Relaxed structures: P63/mmc BN(0001) on R-3m RbLuO2(0001)

7 cells of BN(0001) on 4 of RbLuO2(0001), with [1-540] along [1-210]; the film is strained by +1.7% and +1.7% in the plane and +0.5% along its normal. The learned potential PET-MAD placed the film on the substrate, for up to three pairs of terminations. DFT then relaxed up to 6 Å on each side of the interface, with the rest of the substrate held and the rest of the film rigid, and the same atoms of each slab alone.

The interface (42 B, 12 Lu, 42 N, 24 O and 12 Rb atoms), relaxed in r2SCAN+rVV10:
132
Lattice="-6.7329 0 0 3.3664 -5.8308 0 0 0 53.76" pbc="T T F"
Rb -1.775 -2.971 7.382
Rb -3.459 -0.056 7.382
O -3.331 -3.865 9.342
O -0.054 -3.917 9.261
O -1.737 -1.001 9.261
O -5.014 -0.95 9.342
Lu 1.692 -4.853 10.341
Lu 0.008 -1.937 10.341
Lu -1.699 -4.866 10.445
Lu -3.382 -1.951 10.445
O 1.657 -2.93 11.533
O -0.026 -0.015 11.533
O 0.015 -5.821 11.57
O -1.668 -2.906 11.57
Rb -3.366 -3.887 13.619
Rb 0 -3.887 13.619
Rb -5.05 -0.972 13.619
Rb -1.683 -0.972 13.619
O -1.683 -4.859 15.73
O 1.683 -4.859 15.73
O -3.366 -1.944 15.73
O 0 -1.944 15.73
Lu -1.683 -2.915 16.841
Lu 1.683 -2.915 16.841
Lu -3.366 0 16.841
Lu 0 0 16.841
O -3.366 -3.887 17.953
O 0 -3.887 17.953
O -5.05 -0.972 17.953
O -1.683 -0.972 17.953
Rb -1.683 -4.859 20.064
Rb 1.683 -4.859 20.064
Rb -3.366 -1.944 20.064
Rb 0 -1.944 20.064
O -3.341 -5.814 22.2
O -5.024 -2.898 22.2
O -1.709 -2.928 22.154
O -3.392 -0.013 22.156
Lu 0.009 -3.879 23.229
Lu -1.674 -0.965 23.229
Lu -3.385 -3.896 23.348
Lu -5.069 -0.98 23.352
O 1.64 -4.882 24.335
O -0.046 -1.968 24.339
O -1.632 -4.826 24.429
O -3.315 -1.911 24.429
Rb 0.103 -5.765 26.222
Rb -1.602 -2.862 26.228
B -0.88 -5.651 29.666
N -3.764 -5.095 29.664
B 1.528 -4.816 29.665
N -1.359 -4.262 29.655
B -2.804 -3.985 29.658
N 1.045 -3.429 29.66
B -0.396 -3.151 29.663
N -3.283 -2.596 29.654
B -4.727 -2.318 29.655
N -0.879 -1.763 29.657
B -2.321 -1.486 29.666
N -5.207 -0.93 29.66
B 0.084 -0.651 29.658
N -2.802 -0.097 29.665
N -0.877 -5.621 32.963
B -3.762 -5.066 32.964
N 1.528 -4.788 32.964
B -1.358 -4.233 32.964
N -2.8 -3.955 32.963
B 1.047 -3.4 32.964
N -0.396 -3.122 32.963
B -3.282 -2.567 32.965
N -4.724 -2.289 32.963
B -0.877 -1.734 32.964
N -2.32 -1.456 32.963
B -5.205 -0.901 32.964
N 0.085 -0.624 32.964
B -2.8 -0.068 32.964
B -0.897 -5.636 36.233
N -3.782 -5.081 36.233
B 1.508 -4.803 36.233
N -1.378 -4.248 36.233
B -2.82 -3.97 36.233
N 1.027 -3.415 36.233
B -0.416 -3.137 36.233
N -3.301 -2.582 36.233
B -4.744 -2.304 36.233
N -0.897 -1.749 36.233
B -2.34 -1.471 36.233
N -5.225 -0.916 36.233
B 0.065 -0.638 36.233
N -2.82 -0.083 36.233
N -0.897 -5.636 39.486
B -3.782 -5.081 39.486
N 1.508 -4.803 39.486
B -1.378 -4.248 39.486
N -2.82 -3.97 39.486
B 1.027 -3.415 39.486
N -0.416 -3.137 39.486
B -3.301 -2.582 39.486
N -4.744 -2.304 39.486
B -0.897 -1.749 39.486
N -2.34 -1.471 39.486
B -5.225 -0.916 39.486
N 0.065 -0.638 39.486
B -2.82 -0.083 39.486
B -0.892 -5.639 42.876
N -3.778 -5.083 42.876
B 1.513 -4.806 42.876
N -1.373 -4.25 42.876
B -2.816 -3.973 42.876
N 1.032 -3.417 42.876
B -0.411 -3.14 42.876
N -3.297 -2.584 42.876
B -4.739 -2.307 42.876
N -0.892 -1.751 42.876
B -2.335 -1.474 42.876
N -5.221 -0.918 42.876
B 0.07 -0.641 42.876
N -2.816 -0.085 42.876
N -0.886 -5.642 46.234
B -3.771 -5.087 46.233
N 1.518 -4.809 46.234
B -1.367 -4.254 46.233
N -2.81 -3.976 46.234
B 1.038 -3.421 46.233
N -0.405 -3.143 46.234
B -3.29 -2.588 46.233
N -4.734 -2.31 46.234
B -0.886 -1.755 46.233
N -2.329 -1.477 46.234
B -5.214 -0.922 46.233
N 0.076 -0.644 46.234
B -2.809 -0.089 46.233

The strained slab of P63/mmc BN(0001) alone (42 B and 42 N atoms), relaxed in r2SCAN+rVV10:
84
Lattice="-6.7329 0 0 3.3664 -5.8308 0 0 0 30.24" pbc="T T F"
B -0.871 -5.599 6.745
N -3.757 -5.043 6.743
B 1.534 -4.766 6.745
N -1.352 -4.211 6.743
B -2.795 -3.933 6.745
N 1.053 -3.377 6.743
B -0.39 -3.1 6.745
N -3.276 -2.545 6.743
B -4.718 -2.267 6.745
N -0.872 -1.712 6.743
B -2.314 -1.434 6.745
N -5.199 -0.879 6.743
B 0.091 -0.601 6.745
N -2.795 -0.046 6.743
N -0.883 -5.607 10.107
B -3.768 -5.053 10.106
N 1.522 -4.775 10.106
B -1.364 -4.219 10.106
N -2.807 -3.942 10.106
B 1.041 -3.387 10.106
N -0.403 -3.109 10.106
B -3.287 -2.554 10.106
N -4.73 -2.276 10.106
B -0.883 -1.721 10.107
N -2.326 -1.443 10.106
B -5.211 -0.887 10.107
N 0.079 -0.61 10.106
B -2.807 -0.055 10.106
B -0.883 -5.599 13.497
N -3.768 -5.044 13.497
B 1.522 -4.766 13.497
N -1.364 -4.211 13.497
B -2.807 -3.933 13.497
N 1.041 -3.378 13.497
B -0.402 -3.1 13.497
N -3.288 -2.545 13.497
B -4.73 -2.267 13.497
N -0.883 -1.712 13.497
B -2.326 -1.434 13.497
N -5.211 -0.879 13.497
B 0.079 -0.601 13.497
N -2.807 -0.046 13.497
N -0.883 -5.599 16.749
B -3.768 -5.044 16.749
N 1.522 -4.766 16.749
B -1.364 -4.211 16.749
N -2.807 -3.933 16.749
B 1.041 -3.378 16.749
N -0.402 -3.1 16.749
B -3.288 -2.545 16.749
N -4.73 -2.267 16.749
B -0.883 -1.712 16.749
N -2.326 -1.434 16.749
B -5.211 -0.879 16.749
N 0.079 -0.601 16.749
B -2.807 -0.046 16.749
B -0.878 -5.602 20.139
N -3.764 -5.046 20.139
B 1.526 -4.769 20.139
N -1.359 -4.213 20.139
B -2.802 -3.936 20.139
N 1.045 -3.38 20.139
B -0.397 -3.103 20.139
N -3.283 -2.547 20.139
B -4.726 -2.27 20.139
N -0.878 -1.714 20.139
B -2.321 -1.437 20.139
N -5.207 -0.881 20.139
B 0.084 -0.604 20.139
N -2.802 -0.048 20.139
N -0.872 -5.605 23.497
B -3.758 -5.05 23.496
N 1.532 -4.772 23.497
B -1.353 -4.217 23.496
N -2.796 -3.939 23.497
B 1.052 -3.384 23.496
N -0.392 -3.106 23.497
B -3.277 -2.551 23.496
N -4.72 -2.273 23.497
B -0.872 -1.718 23.496
N -2.315 -1.44 23.497
B -5.2 -0.885 23.496
N 0.089 -0.607 23.497
B -2.796 -0.052 23.496
